Relaxed structures from a DFT study of interstitial H in amorphous In-Ga-Zn oxide (In:Ga:Zn = 2:3:1)

They can include metastable forms and reference structures, such as a clean host or a free molecule. Learned potentials proposed many of the starting structures, and made any amorphous part.

A periodic cell (Ga36HIn24O102Zn12, charge +1), relaxed in HSE06:
175
Lattice="13.0351 0 0 0 13.0351 0 0 0 13.0351" pbc="T T T"
Ga 1.681 0.963 0.069
Ga 8.555 4.354 0.063
O 11.323 6.827 0.241
O 5.409 10.025 0.394
O 3.493 0.826 0.498
Ga 5.445 3.409 0.466
Ga 3.538 5.624 0.47
O 6.799 4.636 0.556
Ga 0.141 6.105 0.583
O 8.408 0.134 0.916
O 8.523 10.329 0.879
In 6.76 11.538 1.044
O 12.546 4.301 1.051
O 12.002 9.702 1.133
Ga 4.215 8.798 1.235
O 8.021 7.613 1.329
Ga 11.963 1.309 1.426
O 1.946 5.569 1.419
Zn 9.74 6.653 1.37
O 0.74 1.69 1.489
O 9.592 4.749 1.494
In 0.303 11.236 1.489
In 9.92 11.749 1.7
O 11.778 12.577 1.824
O 4.604 5.271 1.932
In 6.421 6.3 1.985
O 5.415 2.549 2.096
Ga 4.307 1.055 2.159
Zn 7.257 1.31 2.214
In 1.203 3.627 2.184
O 5.811 12.964 2.187
O 2.76 8.79 2.422
O 12.926 6.824 2.549
O 5.489 8.111 2.495
O 11.03 2.253 2.675
In 11.163 4.333 2.773
In 11.738 8.503 2.823
In 8.414 9.159 2.846
In 1.879 7.08 3.057
O 7.312 10.919 3.133
O 2.836 2.864 3.173
O 9.929 7.509 3.188
O 10.26 10.219 3.206
O 1.359 11.543 3.172
Zn 4.416 3.985 3.314
O 8.182 2.388 3.463
O 9.442 12.917 3.523
O 7.322 5.567 3.668
O 3.742 0.39 3.764
O 13.003 4.102 3.802
Ga 9.797 1.627 3.873
In 2.607 10.108 4.094
Zn 5.272 12.158 4.118
Zn 5.64 8.765 4.344
O 12.648 9.577 4.29
Zn 7.251 3.757 4.449
O 4.582 10.399 4.41
Ga 8.152 11.988 4.396
Ga 2.695 1.64 4.586
O 10.216 4.917 4.614
O 2.354 5.716 4.57
In 8.797 6.509 4.664
Ga 0.641 12.325 4.726
O 0.959 1.096 4.753
O 7.709 8.582 4.804
O 5.367 3.819 4.927
Ga 11.044 10.624 4.928
Ga 0.659 5.171 5.097
O 2.072 8.331 5.14
O 11.899 12.261 5.151
O 6.778 12.882 5.165
O 10.639 2.101 5.505
O 9.17 10.971 5.565
O 5.291 7.368 5.744
O 1.863 11.315 5.762
Zn 12.93 2.276 5.859
O 12.851 6.581 5.961
Ga 9.973 3.775 6.056
In 3.314 6.935 6.133
In 0.162 8.713 6.114
O 3.114 2.303 6.242
O 8.154 3.735 6.244
Ga 8.021 9.716 6.283
Ga 4.448 3.587 6.421
O 0.492 3.998 6.497
Zn 11.132 0.337 6.593
O 11.442 9.801 6.569
O 8.32 6.757 6.697
O 6.511 10.631 6.788
O 4.527 12.794 6.836
Ga 3.155 11.551 7.036
Ga 6.35 12.518 6.962
Ga 6.447 6.984 7.116
O 3.47 4.987 7.156
O 12.559 1.266 7.472
O 10.856 4.575 7.503
Ga 12.176 5.906 7.547
O 3.703 9.981 7.834
O 9.953 12.569 7.838
O 7.214 0.816 7.898
O 5.197 2.784 7.915
Ga 9.487 7.49 7.921
O 8.918 9.278 7.873
Zn 10.373 10.714 7.888
In 7.289 3.028 7.95
In 1.768 4.096 8.113
O 11.275 7.426 8.092
O 0.902 8.77 8.051
In 3.712 1.292 8.163
O 6.06 5.56 8.198
O 3.46 7.292 8.217
Ga 5.48 10.008 8.33
O 6.341 8.383 8.369
O 2.534 12.608 8.419
O 9.264 2.352 8.627
Ga 8.827 0.573 8.748
O 1.939 2.223 8.924
O 0.381 5.493 8.858
Ga 4.259 5.734 8.928
Ga 2.581 8.77 8.963
Ga 0.362 1.268 9.073
O 6.02 11.593 9.122
In 10.845 3.431 9.249
In 12.427 8.99 9.408
O 8.843 6.989 9.575
Zn 7.712 8.763 9.668
O 11.228 10.624 9.664
O 2.982 4.565 9.803
O 7.229 3.721 9.984
O 12.31 2.334 10.102
Ga 2.226 11.908 10.061
O 0.587 12.8 10.128
O 1.999 10.125 10.16
In 7.168 5.818 10.315
O 8.396 0.113 10.507
O 4.137 1.8 10.494
Ga 0.728 6.305 10.513
O 2.021 7.636 10.518
Zn 5.82 2.733 10.615
O 5.073 6.093 10.573
O 4.646 9.357 10.581
Ga 7.038 11.847 10.592
O 12.22 7.385 10.691
O 11.033 4.573 10.911
O 7.997 10.274 10.884
Ga 2.929 3.222 11.068
Zn 9.906 10.505 11.09
H 8.275 3.009 11.236
In 10.369 6.521 11.177
O 6.866 7.799 11.346
O 3.534 12.202 11.324
Ga 5 7.74 11.355
In 12.399 11.846 11.41
O 12.926 9.819 11.58
Ga 1.658 8.973 11.828
O 1.526 2.383 11.927
O 0.698 5.178 11.929
O 8.6 5.748 11.921
O 10.119 8.679 11.886
Ga 4.308 10.592 11.947
Ga 4.641 0.584 11.994
In 12.51 3.401 11.976
O 8.731 2.798 12.082
O 5.973 12.207 12.075
O 10.526 11.991 12.226
In 9.463 0.82 12.264
O 5.889 1.974 12.405
O 3.891 4.043 12.577
Ga 11.988 8.54 12.649
In 8.114 8.762 12.617
O 11.348 1.733 12.779
O 2.929 9.749 12.901
O 0.85 12.366 12.878
O 4.234 7.284 13.024
O 0.715 7.812 13.016

A periodic cell (Ga36HIn24O102Zn12, charge +1), relaxed in r2SCAN:
175
Lattice="13.0351 0 0 0 13.0351 0 0 0 13.0351" pbc="T T T"
Ga 1.683 1.065 0.006
O 0.698 7.925 0.041
Ga 8.579 4.285 0.069
O 11.332 6.856 0.212
H 10.739 2.617 0.333
Ga 5.524 3.311 0.312
O 5.615 9.879 0.255
O 3.494 0.868 0.377
O 6.791 4.62 0.494
Ga 3.595 5.634 0.459
Ga 0.14 6.188 0.595
O 8.389 0.016 0.984
O 12.555 4.332 0.999
O 8.54 10.264 0.952
In 6.787 11.5 1.051
Ga 4.358 8.771 1.191
In 0.273 11.1 1.193
Zn 9.756 6.591 1.33
O 8.045 7.529 1.284
O 11.685 9.691 1.262
O 1.961 5.605 1.355
O 0.774 1.72 1.498
O 9.651 4.674 1.496
Ga 12.07 1.213 1.653
In 9.968 11.57 1.847
O 11.794 12.482 1.797
O 5.444 2.545 1.994
O 4.541 5.438 2.031
In 6.444 6.269 1.979
Ga 4.28 1.073 2.051
In 1.248 3.683 2.103
O 5.772 12.938 2.114
Zn 7.212 1.28 2.154
O 2.908 8.731 2.365
O 12.948 6.854 2.549
O 5.694 8.21 2.493
O 11.016 2.194 2.762
In 11.184 4.296 2.844
O 2.904 2.747 2.936
In 11.635 8.444 2.921
In 8.273 9.04 2.884
In 1.944 7.058 3.035
O 1.203 11.357 3.029
Zn 4.436 3.957 3.194
O 9.862 7.369 3.207
O 7.261 10.885 3.189
O 8.115 2.369 3.387
O 10.109 10.103 3.431
O 3.697 0.259 3.604
O 9.449 12.836 3.555
O 7.268 5.483 3.682
O 0.037 4.091 3.75
Ga 9.682 1.576 3.892
In 2.639 10.123 3.962
Zn 5.316 12.132 4.013
Ga 2.617 1.513 4.336
Zn 7.146 3.658 4.449
Zn 5.623 8.782 4.387
O 12.499 9.531 4.419
O 2.371 5.649 4.543
O 4.582 10.414 4.45
Ga 8.169 11.911 4.45
O 0.875 0.977 4.578
Ga 0.534 12.199 4.599
O 10.223 4.794 4.691
In 8.779 6.354 4.706
O 5.244 3.649 4.851
O 7.667 8.564 4.902
O 2.11 8.301 5.013
Ga 0.673 5.133 5.088
Ga 10.987 10.546 5.121
O 6.776 12.876 5.117
O 11.841 12.188 5.212
O 10.27 1.939 5.602
O 5.258 7.342 5.696
O 1.821 11.251 5.657
O 9.16 10.986 5.766
O 12.834 6.557 5.911
O 2.745 2.315 5.986
Zn 0.593 2.148 6.137
Ga 9.854 3.654 6.148
In 3.291 6.905 6.124
In 0.277 8.665 6.071
O 8.018 3.803 6.225
Ga 4.167 3.49 6.259
Ga 7.96 9.684 6.379
Zn 11.116 0.421 6.56
O 0.418 4.067 6.579
O 8.284 6.704 6.718
O 6.472 10.664 6.827
O 4.449 12.836 6.763
O 11.565 9.827 6.872
Ga 3.119 11.542 6.939
Ga 6.269 12.561 6.896
O 3.377 4.961 7.099
Ga 6.409 6.953 7.072
O 12.575 1.277 7.452
O 10.782 4.502 7.546
Ga 12.165 5.755 7.465
O 4.971 2.739 7.725
O 7.085 0.882 7.84
O 3.643 9.977 7.814
In 6.996 3.25 7.931
Ga 9.435 7.417 7.939
O 8.945 9.258 7.943
O 6.009 5.459 8.049
O 11.222 7.276 8.043
O 0.98 8.587 7.999
Zn 10.271 10.84 7.969
O 10.008 12.703 8.008
In 1.731 4.204 8.215
O 3.495 7.266 8.218
In 3.72 1.219 8.34
O 6.351 8.389 8.298
Ga 5.416 10.003 8.352
O 2.484 12.555 8.353
O 9.094 2.484 8.609
Ga 8.701 0.704 8.657
O 1.872 2.244 8.791
O 0.327 5.584 8.907
Ga 4.296 5.673 8.882
Ga 2.598 8.75 8.998
In 12.251 8.951 8.974
Ga 0.301 1.332 9.089
O 5.883 11.636 9.126
In 10.686 3.447 9.365
O 8.83 6.967 9.616
Zn 7.692 8.76 9.653
O 11.302 10.616 9.739
O 3.026 4.58 9.819
O 7.017 3.782 9.943
Ga 2.182 11.864 10.002
O 1.772 10.101 10.137
O 0.607 12.863 10.076
O 12.208 2.314 10.186
O 8.125 0.378 10.503
O 4.034 1.711 10.462
In 7.188 5.773 10.463
O 5.098 6.112 10.507
Ga 0.707 6.503 10.498
O 4.598 9.362 10.452
Ga 6.971 11.889 10.534
O 2.144 7.671 10.601
O 12.251 7.681 10.679
O 7.982 10.351 10.821
O 11.094 4.666 10.934
Zn 7.247 2.286 11.021
Ga 3.112 3.228 11.059
Zn 9.89 10.483 11.076
In 10.403 6.616 11.178
O 3.499 12.142 11.242
Ga 4.957 7.749 11.269
O 6.846 7.831 11.293
In 12.38 11.889 11.277
Ga 4.603 0.577 11.852
O 1.57 2.543 11.917
In 12.669 3.564 11.908
O 0.711 5.373 11.913
O 10.068 8.716 11.908
Ga 1.673 9.056 11.874
Ga 4.419 10.616 11.877
O 8.669 5.741 11.989
O 5.889 12.128 12.042
O 10.495 12.058 12.094
O 8.773 2.685 12.231
O 0.017 10.13 12.165
In 9.394 0.732 12.351
O 5.965 1.817 12.372
O 3.957 4.039 12.597
In 8.017 8.788 12.64
Ga 11.94 8.634 12.711
O 0.731 12.585 12.811
O 3.065 9.772 12.877
O 11.284 1.888 13.024
O 4.329 7.27 12.99

A periodic cell (Ga36HIn24O102Zn12, charge +1), relaxed in HSE06:
175
Lattice="13.0351 0 0 0 13.0351 0 0 0 13.0351" pbc="T T T"
Ga 1.677 1.066 0.006
Ga 8.58 4.283 0.091
O 11.325 6.856 0.207
H 10.726 2.622 0.299
Ga 5.52 3.328 0.313
O 5.559 9.927 0.306
O 3.491 0.862 0.369
O 6.798 4.622 0.509
Ga 3.595 5.639 0.46
Ga 0.136 6.186 0.583
O 8.549 10.281 0.942
O 8.399 0.014 0.987
O 12.553 4.333 0.984
In 6.785 11.49 1.06
Ga 4.325 8.77 1.196
In 0.245 11.119 1.202
Zn 9.761 6.593 1.349
O 8.052 7.552 1.317
O 11.729 9.671 1.263
O 1.963 5.604 1.351
O 0.752 1.732 1.483
O 9.658 4.68 1.508
Ga 12.051 1.223 1.629
O 11.748 12.494 1.751
In 9.921 11.613 1.895
Ga 4.301 1.044 2.023
O 5.431 2.531 1.977
O 4.564 5.407 2.004
In 6.443 6.276 1.994
In 1.225 3.693 2.093
O 5.793 12.93 2.124
Zn 7.218 1.282 2.165
O 2.874 8.726 2.369
O 12.957 6.872 2.522
O 5.644 8.174 2.481
O 11.006 2.189 2.762
O 2.867 2.779 2.935
In 11.17 4.279 2.851
In 11.656 8.448 2.915
In 8.323 9.053 2.896
In 1.928 7.054 3.031
O 1.176 11.339 3.04
Zn 4.425 3.938 3.183
O 9.887 7.386 3.222
O 7.306 10.88 3.179
O 8.109 2.374 3.405
O 10.137 10.12 3.418
O 3.696 0.283 3.579
O 9.425 12.851 3.591
O 0.021 4.131 3.728
O 7.288 5.499 3.682
Ga 9.675 1.588 3.908
In 2.622 10.111 3.968
Zn 5.288 12.148 4.038
Ga 2.611 1.529 4.308
Zn 5.623 8.778 4.361
O 12.489 9.498 4.436
O 4.57 10.408 4.387
Zn 7.147 3.678 4.471
O 2.354 5.67 4.538
Ga 8.155 11.905 4.475
O 0.887 0.972 4.587
Ga 0.547 12.201 4.612
O 10.204 4.797 4.689
In 8.786 6.373 4.702
O 5.24 3.677 4.846
O 7.677 8.563 4.885
O 2.103 8.302 5.029
Ga 0.677 5.117 5.095
Ga 10.998 10.538 5.126
O 6.758 12.845 5.145
O 11.854 12.174 5.217
O 10.276 1.951 5.606
O 5.253 7.364 5.704
O 1.847 11.266 5.653
O 9.159 10.959 5.756
O 12.835 6.535 5.922
O 2.774 2.304 5.965
Ga 9.852 3.661 6.146
In 3.298 6.899 6.111
In 0.264 8.63 6.072
Zn 0.648 2.121 6.18
Ga 4.175 3.493 6.258
O 8.021 3.788 6.253
Ga 7.958 9.669 6.378
Zn 11.124 0.424 6.562
O 0.444 4.049 6.576
O 8.273 6.714 6.707
O 6.466 10.639 6.82
O 4.455 12.822 6.794
O 11.552 9.806 6.866
Ga 6.27 12.54 6.935
Ga 3.113 11.546 6.961
O 3.365 4.959 7.081
Ga 6.398 6.953 7.074
O 12.605 1.231 7.459
O 10.801 4.475 7.545
Ga 12.16 5.747 7.47
O 4.982 2.727 7.71
O 7.097 0.877 7.845
O 3.641 9.984 7.837
In 6.994 3.245 7.946
Ga 9.411 7.409 7.948
O 8.934 9.246 7.942
O 5.978 5.451 8.015
O 11.196 7.259 8.023
O 0.949 8.608 7.996
Zn 10.271 10.838 7.962
O 9.988 12.699 7.989
In 1.742 4.221 8.215
O 3.47 7.262 8.2
In 3.718 1.231 8.334
O 6.345 8.378 8.315
Ga 5.417 9.994 8.356
O 2.488 12.568 8.367
Ga 8.704 0.702 8.67
O 1.873 2.254 8.747
O 9.092 2.478 8.667
O 0.329 5.581 8.9
Ga 4.301 5.692 8.88
Ga 2.567 8.745 8.978
In 12.212 8.927 8.955
Ga 0.321 1.328 9.094
O 5.93 11.622 9.105
In 10.701 3.439 9.361
O 8.826 6.957 9.629
Zn 7.682 8.754 9.674
O 11.31 10.6 9.722
O 3.052 4.572 9.806
O 7.029 3.805 9.943
Ga 2.198 11.869 10.011
O 1.8 10.109 10.136
O 0.628 12.874 10.102
O 12.239 2.341 10.167
O 8.123 0.373 10.511
O 4.016 1.705 10.453
In 7.201 5.777 10.498
O 5.13 6.152 10.485
Ga 0.689 6.508 10.494
O 4.646 9.379 10.488
Ga 6.976 11.879 10.545
O 2.116 7.679 10.573
O 12.224 7.66 10.648
O 7.992 10.347 10.827
O 11.086 4.652 10.93
Zn 7.264 2.302 11.024
Ga 3.121 3.231 11.061
Zn 9.9 10.492 11.067
In 10.41 6.598 11.192
O 3.514 12.141 11.248
Ga 4.987 7.766 11.292
O 6.872 7.832 11.347
In 12.396 11.876 11.265
Ga 4.608 0.583 11.843
O 1.576 2.544 11.916
In 12.676 3.569 11.896
O 0.701 5.37 11.897
O 10.088 8.719 11.905
Ga 1.666 9.059 11.854
Ga 4.407 10.617 11.904
O 8.681 5.734 12.006
O 5.901 12.141 12.043
O 10.509 12.099 12.012
O 0.013 10.128 12.153
In 9.388 0.724 12.349
O 5.944 1.848 12.348
O 8.76 2.671 12.277
O 3.964 4.056 12.582
Ga 11.947 8.632 12.709
In 8.077 8.78 12.656
O 0.728 12.582 12.825
O 3.043 9.76 12.871
O 11.275 1.895 13.007
O 4.312 7.276 12.985
O 0.686 7.905 13.022

A periodic cell (Ga36HIn24O102Zn12, charge +1), relaxed in r2SCAN:
175
Lattice="13.0351 0 0 0 13.0351 0 0 0 13.0351" pbc="T T T"
Ga 1.681 1.077 0.024
Ga 8.589 4.277 0.103
O 11.318 6.865 0.24
Ga 5.531 3.304 0.293
O 5.635 9.88 0.254
O 3.502 0.888 0.378
O 6.775 4.632 0.506
Ga 3.657 5.632 0.498
Ga 0.072 6.237 0.728
O 8.42 0.049 0.977
O 12.555 4.378 0.967
O 8.545 10.276 0.969
In 6.815 11.533 1.034
Ga 4.373 8.775 1.196
In 0.293 11.101 1.227
O 1.952 5.594 1.279
Zn 9.732 6.628 1.349
O 8.027 7.557 1.299
O 11.727 9.672 1.283
Ga 12.026 1.221 1.511
O 0.764 1.72 1.507
O 9.588 4.732 1.556
In 9.988 11.591 1.827
O 11.824 12.479 1.823
Ga 4.299 1.081 2.047
O 5.444 2.567 1.99
In 6.448 6.275 1.999
Zn 7.245 1.292 2.136
In 1.239 3.667 2.086
O 4.51 5.489 2.111
O 5.794 12.957 2.105
O 2.906 8.734 2.358
O 5.686 8.214 2.509
O 12.998 6.9 2.577
O 11.007 2.164 2.705
In 11.138 4.242 2.82
O 2.898 2.76 2.947
In 8.274 9.068 2.899
In 2.015 7.034 3.041
In 11.631 8.459 2.956
O 1.223 11.342 3.058
Zn 4.44 3.949 3.209
O 9.858 7.391 3.227
O 7.249 10.903 3.198
O 8.128 2.373 3.393
O 10.119 10.12 3.431
O 3.725 0.268 3.602
O 9.451 12.829 3.558
O 0.011 4.12 3.705
O 7.249 5.486 3.707
Ga 9.702 1.566 3.872
In 2.652 10.113 3.983
Zn 5.339 12.124 4.001
Ga 2.634 1.51 4.336
Zn 5.625 8.777 4.405
Zn 7.145 3.649 4.454
O 2.376 5.623 4.544
O 12.495 9.537 4.451
O 4.591 10.414 4.459
Ga 8.171 11.919 4.46
O 0.898 0.967 4.572
Ga 0.539 12.197 4.608
O 10.214 4.79 4.682
In 8.775 6.353 4.709
O 5.244 3.639 4.869
O 7.663 8.571 4.91
O 2.126 8.285 5.023
Ga 0.662 5.124 5.064
Ga 10.986 10.563 5.132
O 6.776 12.876 5.135
O 11.842 12.198 5.204
O 10.295 1.95 5.58
O 5.253 7.334 5.709
O 1.814 11.23 5.683
O 9.16 10.982 5.774
O 12.84 6.565 5.875
O 2.757 2.295 6
Zn 0.598 2.135 6.114
Ga 9.839 3.651 6.133
In 3.291 6.884 6.141
In 0.298 8.676 6.086
O 8.007 3.796 6.23
Ga 4.167 3.479 6.277
Ga 7.957 9.685 6.392
O 0.416 4.047 6.548
Zn 11.119 0.43 6.551
O 8.272 6.702 6.721
O 6.472 10.665 6.842
O 4.446 12.82 6.795
O 11.581 9.87 6.902
Ga 6.272 12.562 6.913
Ga 3.105 11.534 6.967
O 3.361 4.944 7.124
Ga 6.4 6.944 7.086
O 12.635 1.201 7.419
Ga 12.137 5.781 7.411
O 10.766 4.528 7.517
O 4.961 2.739 7.752
O 3.65 9.969 7.829
O 7.084 0.887 7.86
In 6.991 3.244 7.943
Ga 9.425 7.414 7.941
O 11.215 7.306 7.993
O 0.968 8.575 8.027
O 8.945 9.261 7.957
Zn 10.253 10.869 7.985
O 9.998 12.729 7.989
O 5.991 5.45 8.061
In 1.703 4.177 8.213
O 3.485 7.254 8.233
In 3.715 1.2 8.338
O 6.352 8.384 8.306
Ga 5.426 10.005 8.371
O 2.462 12.542 8.383
O 9.095 2.508 8.6
Ga 8.707 0.724 8.676
O 1.881 2.234 8.826
O 0.309 5.597 8.835
Ga 4.278 5.657 8.9
In 12.213 9.008 8.947
Ga 2.607 8.754 9.004
Ga 0.301 1.307 9.075
O 5.907 11.63 9.15
In 10.677 3.503 9.345
O 8.831 6.944 9.616
Zn 7.696 8.753 9.662
O 11.288 10.657 9.761
O 2.975 4.584 9.857
O 6.999 3.759 9.961
Ga 2.16 11.866 10.043
O 12.206 2.355 10.09
O 0.59 12.872 10.127
O 1.788 10.091 10.151
Ga 0.645 6.575 10.364
O 8.172 0.382 10.518
O 4.028 1.674 10.463
In 7.185 5.745 10.483
O 5.09 6.093 10.521
O 4.601 9.341 10.451
O 2.122 7.648 10.597
O 12.201 7.68 10.634
Ga 7.01 11.906 10.55
O 7.98 10.338 10.841
O 11.12 4.687 10.941
Zn 7.284 2.248 11.027
Ga 3.099 3.169 11.036
Zn 9.889 10.484 11.097
In 10.372 6.619 11.198
O 3.515 12.123 11.25
Ga 4.975 7.736 11.273
O 6.857 7.814 11.294
In 12.359 11.951 11.377
O 0.667 5.303 11.752
Ga 4.612 0.559 11.864
H 1.59 5.076 11.905
O 10.061 8.708 11.931
Ga 1.663 9.055 11.869
Ga 4.431 10.599 11.875
O 1.544 2.583 11.952
In 12.467 3.374 11.993
O 8.662 5.731 12.011
O 5.906 12.127 12.048
O 8.764 2.709 12.234
O 0.014 10.123 12.164
O 10.47 12.001 12.183
In 9.55 0.826 12.421
O 5.963 1.813 12.363
O 3.946 4.041 12.597
Ga 11.924 8.65 12.715
In 7.988 8.814 12.653
O 11.471 1.669 12.832
O 0.841 12.528 12.829
O 3.079 9.733 12.868
O 4.37 7.262 13.005
O 0.668 7.859 13.003

A periodic cell (Ga36HIn24O102Zn12, charge +1), relaxed in HSE06:
175
Lattice="13.0351 0 0 0 13.0351 0 0 0 13.0351" pbc="T T T"
Ga 1.673 1.075 0.025
Ga 8.591 4.271 0.122
O 11.306 6.868 0.24
Ga 5.525 3.323 0.294
O 5.57 9.933 0.307
O 3.495 0.874 0.371
O 6.783 4.635 0.519
Ga 3.651 5.64 0.502
Ga 0.064 6.24 0.729
O 8.438 0.048 0.979
O 12.56 4.389 0.953
O 8.551 10.294 0.955
In 6.811 11.525 1.034
Ga 4.345 8.774 1.205
In 0.26 11.128 1.24
O 1.953 5.601 1.286
O 8.035 7.58 1.327
O 11.777 9.653 1.281
Zn 9.733 6.625 1.371
Ga 12.01 1.239 1.503
O 0.746 1.735 1.494
O 9.603 4.731 1.563
O 11.772 12.495 1.779
In 9.932 11.64 1.882
Ga 4.323 1.052 2.017
O 5.427 2.555 1.973
In 6.448 6.282 2.009
Zn 7.258 1.292 2.146
In 1.218 3.681 2.079
O 4.537 5.458 2.083
O 5.818 12.951 2.112
O 2.88 8.729 2.368
O 5.647 8.183 2.497
O 13.001 6.925 2.558
O 11.006 2.167 2.725
In 11.125 4.235 2.838
In 11.643 8.469 2.95
In 8.315 9.082 2.906
O 2.86 2.797 2.954
In 1.992 7.039 3.045
O 1.196 11.329 3.068
Zn 4.43 3.932 3.199
O 9.879 7.408 3.241
O 7.293 10.902 3.185
O 8.124 2.38 3.408
O 10.142 10.137 3.416
O 3.724 0.292 3.575
O 9.428 12.848 3.599
O 13.032 4.166 3.685
O 7.272 5.502 3.701
Ga 9.695 1.582 3.894
In 2.636 10.106 3.986
Zn 5.314 12.141 4.023
Ga 2.63 1.526 4.311
Zn 5.625 8.776 4.38
O 4.58 10.411 4.398
Zn 7.147 3.67 4.475
O 2.362 5.649 4.542
O 12.485 9.508 4.465
Ga 8.156 11.913 4.485
O 0.911 0.963 4.585
Ga 0.551 12.2 4.625
O 10.194 4.798 4.687
In 8.779 6.374 4.706
O 5.242 3.667 4.863
O 7.672 8.572 4.892
O 2.119 8.289 5.039
Ga 0.669 5.108 5.073
Ga 10.996 10.556 5.137
O 11.855 12.184 5.213
O 6.759 12.85 5.16
O 10.294 1.961 5.591
O 5.247 7.356 5.717
O 1.842 11.246 5.676
O 9.16 10.956 5.762
O 12.84 6.542 5.886
O 2.79 2.281 5.983
Ga 9.835 3.658 6.138
In 3.298 6.879 6.129
In 0.283 8.639 6.082
Zn 0.654 2.106 6.162
Ga 4.178 3.483 6.274
O 8.009 3.783 6.258
Ga 7.956 9.67 6.389
O 0.445 4.028 6.545
Zn 11.125 0.433 6.557
O 8.259 6.713 6.711
O 6.467 10.641 6.833
O 4.452 12.808 6.821
O 11.566 9.844 6.891
Ga 6.274 12.543 6.949
Ga 3.104 11.536 6.983
O 3.354 4.943 7.104
Ga 6.389 6.944 7.089
O 12.651 1.17 7.433
Ga 12.133 5.77 7.417
O 10.788 4.498 7.521
O 4.973 2.727 7.737
O 3.65 9.975 7.848
O 7.096 0.884 7.86
In 6.991 3.234 7.957
O 5.963 5.443 8.029
O 11.187 7.285 7.973
Ga 9.4 7.406 7.95
O 0.938 8.591 8.018
O 8.933 9.247 7.954
Zn 10.255 10.864 7.975
O 9.979 12.721 7.972
In 1.718 4.195 8.213
O 3.463 7.249 8.216
In 3.711 1.214 8.325
O 6.345 8.374 8.323
Ga 5.427 9.997 8.373
O 2.471 12.553 8.389
O 9.098 2.499 8.649
Ga 8.709 0.72 8.687
O 1.878 2.243 8.778
O 0.315 5.595 8.826
Ga 4.285 5.674 8.899
In 12.176 8.972 8.924
Ga 2.576 8.747 8.981
Ga 0.317 1.303 9.084
O 5.953 11.617 9.129
In 10.696 3.484 9.342
O 8.826 6.935 9.63
Zn 7.684 8.747 9.682
O 11.295 10.628 9.736
O 3.006 4.574 9.843
O 7.014 3.78 9.958
Ga 2.183 11.866 10.041
O 12.227 2.359 10.09
O 1.818 10.095 10.146
O 0.616 12.874 10.141
Ga 0.631 6.57 10.364
O 8.166 0.38 10.519
O 4.007 1.666 10.451
In 7.199 5.747 10.514
O 5.123 6.132 10.501
O 4.648 9.357 10.489
O 2.094 7.654 10.566
O 12.175 7.65 10.6
Ga 7.013 11.899 10.559
O 7.989 10.335 10.847
O 11.113 4.669 10.934
Zn 7.29 2.258 11.029
Ga 3.112 3.172 11.04
Zn 9.898 10.497 11.082
In 10.38 6.599 11.208
Ga 5.006 7.752 11.297
O 6.885 7.815 11.348
In 12.383 11.92 11.347
O 3.525 12.119 11.259
O 0.673 5.28 11.724
Ga 1.655 9.052 11.848
Ga 4.612 0.563 11.854
O 1.553 2.575 11.946
H 1.593 5.069 11.887
O 10.084 8.713 11.922
Ga 4.412 10.596 11.904
In 12.473 3.377 11.989
O 8.677 5.722 12.025
O 5.918 12.142 12.049
O 0.012 10.11 12.145
O 10.491 12.052 12.086
O 5.932 1.845 12.337
O 8.735 2.691 12.28
In 9.558 0.829 12.417
O 3.949 4.062 12.585
Ga 11.931 8.645 12.712
In 8.057 8.804 12.663
O 11.444 1.718 12.845
O 0.816 12.531 12.844
O 0.652 7.824 12.944
O 3.05 9.716 12.863
O 4.355 7.269 13.002
